Relaxed surfaces of TiGa (P4/mmm)

Miller indices refer to the conventional cell with roughly a = 2.8 Å, c = 4.0 Å. A slab's termination, or an adsorbate's site, needn't be the most stable one. Unless it was free, the lattice is the bulk crystal's, which may come from another functional.

A (110) slab (4 Ga and 4 Ti atoms), relaxed in RPBE:
8
Lattice="4.0069 0 0 0 4.0217 0 0 0 20.7325" pbc="T T F"
Ga 2.003 2.011 7.287
Ti 0 0 7.392
Ga 2.003 0 9.314
Ti 0 2.011 9.376
Ti 0 0 11.357
Ga 2.003 2.011 11.418
Ti 0 2.011 13.341
Ga 2.003 0 13.445

A (110) slab with CO added as an adsorbate (1 C, 8 Ga, 1 O and 8 Ti atoms), relaxed in RPBE with the first 8 atoms held:
18
Lattice="4.0069 4.0217 0 -4.0069 4.0217 0 0 0 20.7325" pbc="T T F"
Ga -2.003 2.011 6.037
Ga 2.003 2.011 6.037
Ti 0 0 6.142
Ti 0 4.022 6.142
Ti 0 2.011 8.126
Ga -2.003 4.022 8.064
Ga 2.003 4.022 8.064
Ti 0 6.033 8.126
Ga -1.998 2.011 10.118
Ga 1.984 2.011 10.112
Ti -0.019 4.023 10.183
Ti 3.987 4.021 10.183
Ga -2.042 3.771 12.167
Ga 1.965 4.273 12.167
Ti 0.195 2.011 12.335
Ti -0.426 6.033 12.329
C -1.986 6.035 13.564
O 0.931 2.013 14.22

A (110) slab with CO added as an adsorbate (1 C, 8 Ga, 1 O and 8 Ti atoms), relaxed in RPBE with the first 8 atoms held:
18
Lattice="4.0069 4.0217 0 -4.0069 4.0217 0 0 0 20.7325" pbc="T T F"
Ga -2.003 2.011 6.037
Ga 2.003 2.011 6.037
Ti 0 0 6.142
Ti 0 4.022 6.142
Ti 0 2.011 8.126
Ga -2.003 4.022 8.064
Ga 2.003 4.022 8.064
Ti 0 6.033 8.126
Ti -0.003 0.019 10.106
Ti -0.002 4.002 10.106
Ga -1.994 6.033 10.168
Ga 1.995 6.032 10.168
Ti 0.002 2.011 12.09
Ti -0.003 6.032 12.143
Ga -2.004 4.023 12.195
Ga 2.003 4.02 12.195
C -0.014 6.032 14.276
O -0.021 6.031 15.433

A (110) slab (8 Ga and 8 Ti atoms), relaxed in RPBE with the first 8 atoms held:
16
Lattice="4.0069 4.0217 0 -4.0069 4.0217 0 0 0 20.7325" pbc="T T F"
Ga -2.003 2.011 6.037
Ga 2.003 2.011 6.037
Ti 0 0 6.142
Ti 0 4.022 6.142
Ti 0 2.011 8.126
Ga -2.003 4.022 8.064
Ga 2.003 4.022 8.064
Ti 0 6.033 8.126
Ti -0.001 0.002 10.105
Ti -0.001 4.02 10.105
Ga -2.003 2.011 10.172
Ga 2.002 2.011 10.168
Ti 0.001 2.011 12.092
Ti -0.003 6.033 12.085
Ga -2 4.024 12.193
Ga 2.008 4.02 12.193
